Relaxed point defects in Er2RhSi3 (P63/mmc)

Each is one defect in a periodic cell, named by the atoms that it adds and removes. Nearby atoms may have rearranged, and its site needn't be the most stable one. Unless it was free, the lattice is the bulk crystal's, which may come from another functional.

One Er vacancy (Er23Rh12Si36), relaxed in r2SCAN+rVV10:
71
Lattice="8.0832 0 -7.7501 -4.0416 7.0003 -7.7501 4.0416 7.0003 7.7501" pbc="T T T"
Er 5.962 3.442 -9.688
Er 4.042 7 -9.703
Er 0 7.116 -9.688
Er 6.163 10.442 -9.688
Si 4.043 4.663 -7.751
Si 2.018 5.829 -7.761
Si 6.067 5.833 -7.761
Si 2.017 8.168 -7.751
Si 6.065 8.17 -7.751
Si 4.039 9.338 -7.761
Si 6.072 1.162 -7.713
Si 8.083 2.327 -7.726
Si -2.026 5.837 -7.726
Si -2.03 8.161 -7.713
Si 8.083 11.678 -7.713
Si 6.068 12.837 -7.726
Rh 4.046 2.332 -7.503
Rh -0.003 9.33 -7.503
Rh 8.082 9.338 -7.503
Er 1.924 3.556 -5.813
Er 6.156 3.57 -5.812
Er 0.014 6.884 -5.812
Er 8.083 6.888 -5.813
Er 4.042 7 -5.797
Er 5.955 10.546 -5.812
Er 2.118 10.556 -5.813
Rh 4.045 2.33 -4.122
Rh -0.004 9.333 -4.122
Rh 8.084 9.338 -4.122
Si 2.024 1.168 -3.874
Si 6.072 1.161 -3.912
Si 0.002 2.338 -3.864
Si 8.083 2.327 -3.899
Si 4.042 4.66 -3.877
Si -2.027 5.837 -3.899
Si 2.017 5.829 -3.868
Si 6.069 5.833 -3.868
Si 10.099 5.833 -3.864
Si -2.031 8.162 -3.912
Si 2.014 8.17 -3.877
Si 6.068 8.171 -3.877
Si 10.102 8.17 -3.874
Si 4.039 9.339 -3.868
Si -0.001 11.664 -3.874
Si 8.084 11.678 -3.912
Si 2.023 12.83 -3.864
Si 6.068 12.837 -3.899
Rh 0 4.667 -3.628
Rh 8.083 4.667 -3.628
Rh 4.042 11.667 -3.628
Er 2.117 3.432 -1.935
Er 5.966 3.432 -1.94
Er 4.042 7 -1.938
Er -0.011 7.118 -1.94
Er 8.094 7.118 -1.935
Er 1.913 10.451 -1.935
Er 6.17 10.451 -1.94
Rh 0 4.667 -0.247
Rh 8.083 4.667 -0.247
Rh 4.041 11.667 -0.247
Si 4.041 4.66 0.002
Si 2.015 5.833 -0.008
Si 6.066 5.829 -0.008
Si 2.015 8.171 0.002
Si 6.069 8.17 0.002
Si 4.044 9.339 -0.008
Er 1.927 3.57 1.937
Er 8.069 6.884 1.937
Er 4.042 7 1.922
Er 2.128 10.546 1.937
Er 4.042 7 5.828
